Relaxed point defects in Ti2C (P-3m1)

Each is one defect in a periodic cell, named by the atoms that it adds and removes. Nearby atoms may have rearranged, and its site needn't be the most stable one. Unless it was free, the lattice is the bulk crystal's, which may come from another functional.

One interstitial He atom (C18HeTi36, net moment 3.9 μB), relaxed in r2SCAN with the lattice free:
55
Lattice="-4.5977 -7.9635 0 0 15.927 0 0 26.545 -9.8565" pbc="T T T"
Ti -0.079 28.36 -8.763
Ti -3.065 33.532 -8.763
Ti -1.454 36.324 -8.763
Ti -3.065 23.008 -8.722
Ti -4.596 25.659 -8.722
Ti -1.535 25.659 -8.722
Ti -3.065 28.32 -8.745
Ti -4.593 30.967 -8.745
Ti -1.537 30.967 -8.745
He -3.065 19.466 -7.91
Ti -3.065 14.157 -6.115
Ti -1.527 16.815 -6.1
Ti 0 19.46 -6.1
Ti -4.592 22.124 -6.1
Ti -1.538 22.124 -6.1
Ti -3.065 24.775 -6.098
Ti -0.006 24.778 -6.1
Ti -1.533 27.423 -6.1
Ti -3.065 19.466 -6.024
C -1.533 13.273 -4.956
C -3.065 15.926 -4.956
C 0 21.236 -4.956
C -4.597 7.964 -4.943
C -3.065 10.617 -4.943
C -1.53 18.58 -4.931
C -3.065 21.239 -4.931
C -1.533 23.891 -4.943
C -0.003 26.543 -4.931
Ti -3.065 7.082 -3.778
Ti -4.595 9.731 -3.778
Ti -1.536 9.731 -3.778
Ti -3.065 12.389 -3.787
Ti -0.014 12.396 -3.771
Ti -4.596 15.041 -3.787
Ti -1.534 15.041 -3.787
Ti -3.065 17.681 -3.771
Ti -1.519 20.359 -3.771
Ti -4.591 -4.411 -1.198
Ti -3.065 -1.77 -1.186
Ti -4.59 0.872 -1.198
Ti -1.54 0.872 -1.198
Ti -3.065 3.539 -1.215
Ti -1.518 6.193 -1.198
Ti -3.065 8.848 -1.177
Ti -1.54 11.516 -1.198
Ti -0.015 14.157 -1.198
C -4.579 2.665 -0.056
C -1.551 2.665 -0.056
C -3.065 5.288 -0.056
C -4.597 -2.654 -0.022
C -3.065 -0.001 -0.022
C -4.588 7.969 -0.007
C -1.542 7.969 -0.007
C -3.065 10.607 -0.007
C -1.534 13.273 -0.022
